Relaxed point defects in CdZn7O8 (Cm)

Each is one defect in a periodic cell, named by the atoms that it adds and removes. Nearby atoms may have rearranged, and its site needn't be the most stable one. Unless it was free, the lattice is the bulk crystal's, which may come from another functional.

One Zn vacancy (Cd10O80Zn69, charge -2), loosely relaxed in r2SCAN:
159
Lattice="10.5855 -3.2743 5.7018 -5.2419 -3.2743 11.3747 0 -13.0972 0" pbc="T T T"
Zn -0.011 -3.275 0.022
Zn 5.249 -14.693 2.896
Zn -0.035 -11.453 2.87
Zn 5.249 -11.508 2.895
O 2.011 -11.378 2.86
Zn 0.027 -8.201 2.858
O 2.016 -8.199 2.885
Zn 5.306 -8.177 2.896
Zn 0.035 -4.897 2.862
O 2.019 -4.905 2.897
Zn 5.307 -4.925 2.895
O 2.01 -1.723 2.868
Zn -0.033 -1.634 2.873
O 4.442 -13.099 3.693
O -0.729 -9.802 3.672
O 4.577 -6.552 3.707
O -0.737 -3.293 3.651
O -0.1 -13.093 3.842
Zn 2.39 -13.098 3.825
Zn 2.742 -9.821 3.797
O 4.738 -9.825 3.836
Zn 2.611 -6.556 3.827
O -0.536 -6.549 3.815
Zn 2.738 -3.28 3.812
O 4.731 -3.277 3.826
Cd 0.082 -9.834 5.649
Cd 0.034 -3.256 5.645
Cd 5.312 -13.122 5.675
O 7.494 -13.076 5.664
Zn 10.569 -13.091 5.71
O 2.254 -9.819 5.709
Zn 5.325 -9.828 5.746
O 7.337 -9.822 5.727
O 2.031 -6.563 5.734
O 7.56 -6.566 5.67
Zn 0.022 -6.548 5.724
Cd 5.398 -6.528 5.716
O 2.2 -3.285 5.706
Zn 5.313 -3.281 5.744
O 7.324 -3.274 5.695
Zn -0.063 -13.088 5.751
O 2.036 -13.091 5.802
O 4.59 -14.853 6.722
Zn -2.601 -14.757 6.708
Zn 2.638 -14.732 6.706
Zn 7.931 -14.742 6.715
O 9.906 -14.617 6.729
O 9.92 -11.552 6.737
Zn 2.688 -11.475 6.705
Zn 7.948 -11.471 6.711
Zn -2.596 -11.43 6.71
O 4.659 -8.278 6.746
Zn -2.595 -8.206 6.684
Zn 2.698 -8.178 6.697
Zn 7.969 -8.185 6.715
O -0.632 -8.096 6.734
O 9.941 -8.104 6.734
O -0.643 -5.007 6.731
O 9.931 -5.007 6.723
Zn -2.606 -4.898 6.687
Zn 2.648 -4.923 6.696
Zn 7.961 -4.885 6.719
O 4.591 -4.815 6.716
O -0.629 -14.662 6.779
O -0.623 -11.514 6.779
O 4.656 -11.362 6.753
O 7.19 -14.559 8.448
O 7.188 -5.099 8.434
Zn 5.311 -14.767 8.549
Zn 5.313 -4.887 8.549
O -3.273 -14.783 8.61
Zn 0.022 -14.72 8.597
O 1.998 -14.714 8.599
Zn 0.049 -11.473 8.591
O 2.027 -11.474 8.594
Zn 5.344 -11.463 8.578
O -3.269 -11.403 8.612
O 7.32 -11.41 8.587
O -3.257 -8.217 8.565
Zn 0.041 -8.185 8.557
O 2.021 -8.172 8.571
Zn 5.347 -8.189 8.576
O 7.321 -8.24 8.583
O -3.258 -4.897 8.57
Zn 0.012 -4.926 8.563
O 1.991 -4.947 8.575
O 4.511 -16.38 9.339
O -0.721 -13.089 9.39
O 4.585 -9.822 9.365
O -0.715 -6.562 9.363
Zn 2.574 -16.38 9.507
Zn -2.694 -13.094 9.471
Zn 2.74 -13.103 9.489
O 4.71 -13.089 9.516
Zn 7.883 -13.137 9.49
Zn -2.519 -9.814 9.501
O -0.531 -9.815 9.535
Zn 2.628 -9.822 9.505
Zn 8.06 -9.824 9.496
Zn -2.683 -6.561 9.489
Zn 2.74 -6.552 9.478
O 4.709 -6.564 9.514
Zn 7.879 -6.513 9.487
Zn -2.549 -3.286 9.498
O -0.561 -3.287 9.521
Cd 5.555 -16.368 11.214
Cd -5.209 -9.836 11.314
O -3.057 -16.379 11.399
Zn 0.011 -16.37 11.427
O 2.016 -16.374 11.415
O -3.24 -13.084 11.398
Cd 0.08 -13.101 11.388
O 2.247 -13.105 11.403
Zn 5.328 -13.12 11.403
O 7.338 -13.083 11.428
O -3.033 -9.815 11.405
Zn 0.056 -9.815 11.437
O 2.068 -9.818 11.425
Cd 5.38 -9.82 11.363
O 7.551 -9.826 11.408
O -3.232 -6.562 11.402
O 7.338 -6.562 11.429
Cd 0.076 -6.539 11.368
O 2.245 -6.54 11.392
Zn 5.325 -6.521 11.401
O 7.589 -16.367 11.608
O -0.65 -14.831 12.429
Zn 2.712 -14.77 12.374
Zn -2.618 -14.718 12.376
O 4.668 -14.693 12.37
O 4.669 -11.565 12.416
Zn -2.587 -11.475 12.377
Zn 2.707 -11.458 12.381
O -0.622 -11.354 12.443
O -0.621 -8.278 12.441
Zn -2.588 -8.17 12.395
Zn 2.709 -8.179 12.38
O 4.671 -8.075 12.42
O 4.668 -4.951 12.371
Zn -2.612 -4.928 12.392
Zn 2.712 -4.881 12.372
O -0.644 -4.818 12.427
O 2.01 -17.972 14.237
Zn 5.338 -18.005 14.197
O 2.007 -14.76 14.237
Zn 5.342 -14.742 14.193
Zn 5.344 -11.492 14.243
O 2.049 -11.441 14.25
O 2.05 -8.211 14.249
Zn 5.345 -8.162 14.25
O 4.577 -13.12 15.017
O 4.584 -6.531 15.021
Zn 2.757 -16.364 15.154
O 4.751 -16.371 15.174
Zn 2.609 -13.114 15.178
Zn 2.784 -9.826 15.154
O 4.78 -9.829 15.176
Zn 2.615 -6.529 15.159
Cd 5.349 -19.624 17.042

One Cd vacancy (Cd9O80Zn70, charge -2), relaxed in r2SCAN:
159
Lattice="10.5855 -3.2743 5.7018 -5.2419 -3.2743 11.3747 0 -13.0972 0" pbc="T T T"
Zn -0.001 -9.939 0.028
Zn 0.007 -3.157 0.038
Zn 0.013 -11.505 2.786
Zn 0.022 -8.217 2.845
Zn 0.016 -4.87 2.847
Zn 0.009 -1.589 2.792
Zn 5.282 -14.729 2.887
Zn 5.285 -11.48 2.886
O 2.006 -11.436 2.909
O 2.014 -8.214 2.882
Zn 5.312 -8.171 2.893
O 2.004 -4.897 2.882
Zn 5.311 -4.921 2.897
O 1.998 -1.666 2.909
O 4.552 -13.099 3.714
O -0.709 -9.844 3.656
O 4.556 -6.551 3.699
O -0.723 -3.249 3.654
Zn 2.583 -13.103 3.81
Zn 2.739 -9.834 3.79
O 4.733 -9.818 3.842
Zn 2.59 -6.555 3.808
O -0.548 -6.548 3.791
Zn 2.709 -3.275 3.799
O 4.693 -3.285 3.835
O -0.561 -13.092 3.852
Cd 0.08 -9.833 5.64
Zn 0.02 -13.089 5.737
O 2.034 -13.093 5.746
Cd 5.371 -13.127 5.704
O 7.528 -13.121 5.709
O 2.252 -9.819 5.711
Zn 5.327 -9.82 5.746
O 7.339 -9.822 5.742
O 2.027 -6.554 5.729
Zn 0.009 -6.545 5.704
Cd 5.374 -6.524 5.696
O 7.529 -6.524 5.709
Cd 0.034 -3.257 5.652
O 2.208 -3.28 5.717
Zn 5.253 -3.284 5.744
O 7.227 -3.279 5.741
Zn 8.075 -14.823 6.647
Zn -2.619 -14.743 6.693
Zn 2.643 -14.729 6.716
O 9.963 -14.702 6.715
O -0.652 -14.628 6.747
O 9.953 -11.58 6.716
Zn 2.694 -11.468 6.697
Zn 7.994 -11.476 6.682
Zn -2.595 -11.446 6.681
O 4.657 -11.366 6.748
Zn -2.585 -8.204 6.665
Zn 2.694 -8.169 6.696
Zn 7.992 -8.169 6.685
O -0.622 -8.097 6.725
O 9.951 -8.065 6.717
O -0.643 -5.008 6.726
Zn -2.613 -4.893 6.687
Zn 2.639 -4.924 6.716
O 9.963 -4.942 6.72
Zn 8.075 -4.826 6.658
O 4.599 -14.837 6.765
O -0.632 -11.542 6.752
O 4.657 -8.274 6.753
O 4.597 -4.824 6.77
O 7.308 -14.769 8.549
O -3.271 -14.741 8.549
O -3.238 -8.219 8.544
O -3.259 -4.903 8.546
Zn 5.334 -14.771 8.57
Zn 0.001 -14.738 8.582
O 1.997 -14.716 8.595
Zn 0.052 -11.477 8.579
O 2.04 -11.482 8.582
Zn 5.341 -11.45 8.575
O -3.247 -11.421 8.557
O 7.325 -11.443 8.567
Zn 0.057 -8.172 8.555
O 2.043 -8.164 8.58
Zn 5.335 -8.189 8.584
O 7.319 -8.202 8.567
Zn 0 -4.916 8.57
O 1.997 -4.946 8.594
Zn 5.332 -4.894 8.575
O 7.306 -4.873 8.556
O 4.553 -16.377 9.39
O -0.712 -13.091 9.372
O 4.598 -9.824 9.385
O -0.709 -6.563 9.361
Zn 2.579 -16.381 9.525
Zn 8.041 -16.367 9.48
Zn -2.688 -13.101 9.486
Zn 2.748 -13.11 9.495
O 4.743 -13.104 9.507
Zn 7.917 -13.123 9.47
Zn -2.511 -9.816 9.481
O -0.516 -9.818 9.516
Zn 2.63 -9.824 9.517
Zn 8.045 -9.819 9.472
Zn -2.684 -6.546 9.486
Zn 2.755 -6.546 9.51
O 4.747 -6.546 9.538
Zn 7.902 -6.523 9.48
Zn -2.647 -3.271 9.528
O -0.584 -3.28 9.505
O -3.009 -16.369 11.38
Zn -0.063 -16.377 11.432
O 2.002 -16.382 11.436
Cd 5.359 -16.393 11.395
O 7.535 -16.365 11.394
O -3.215 -13.078 11.4
Cd 0.058 -13.123 11.387
O 2.241 -13.1 11.4
Zn 5.333 -13.105 11.412
O 7.348 -13.101 11.399
Cd -5.187 -9.821 11.36
O -3.008 -9.82 11.385
Zn 0.062 -9.816 11.43
O 2.077 -9.818 11.431
Cd 5.375 -9.8 11.405
O 7.554 -9.825 11.383
O -3.212 -6.566 11.4
Cd 0.06 -6.523 11.378
O 2.24 -6.548 11.411
O 7.34 -6.543 11.407
Zn 5.321 -6.538 11.466
Zn -2.699 -14.775 12.354
Zn 2.681 -14.762 12.387
O 4.649 -14.634 12.428
O 4.671 -11.566 12.426
Zn -2.575 -11.477 12.372
Zn 2.705 -11.457 12.394
O -0.605 -11.356 12.439
O -0.609 -8.283 12.44
Zn -2.575 -8.165 12.376
Zn 2.716 -8.179 12.418
Zn -2.701 -4.867 12.356
Zn 2.684 -4.903 12.427
O -0.671 -14.822 12.456
O 4.676 -8.086 12.475
O 4.65 -5.003 12.477
O -0.677 -4.83 12.456
O 2.022 -17.996 14.294
O 2.037 -14.756 14.269
Zn 5.35 -14.72 14.257
Zn 5.36 -11.476 14.259
O 2.055 -11.438 14.27
O 2.043 -8.213 14.282
Zn 5.316 -18.085 14.37
Zn 5.33 -8.109 14.373
O 4.604 -13.096 15.054
O 4.591 -6.551 15.135
Zn 2.778 -16.381 15.174
O 4.764 -16.35 15.19
Zn 2.64 -13.103 15.194
Zn 2.801 -9.817 15.182
O 4.782 -9.845 15.194
Zn 2.702 -6.555 15.261
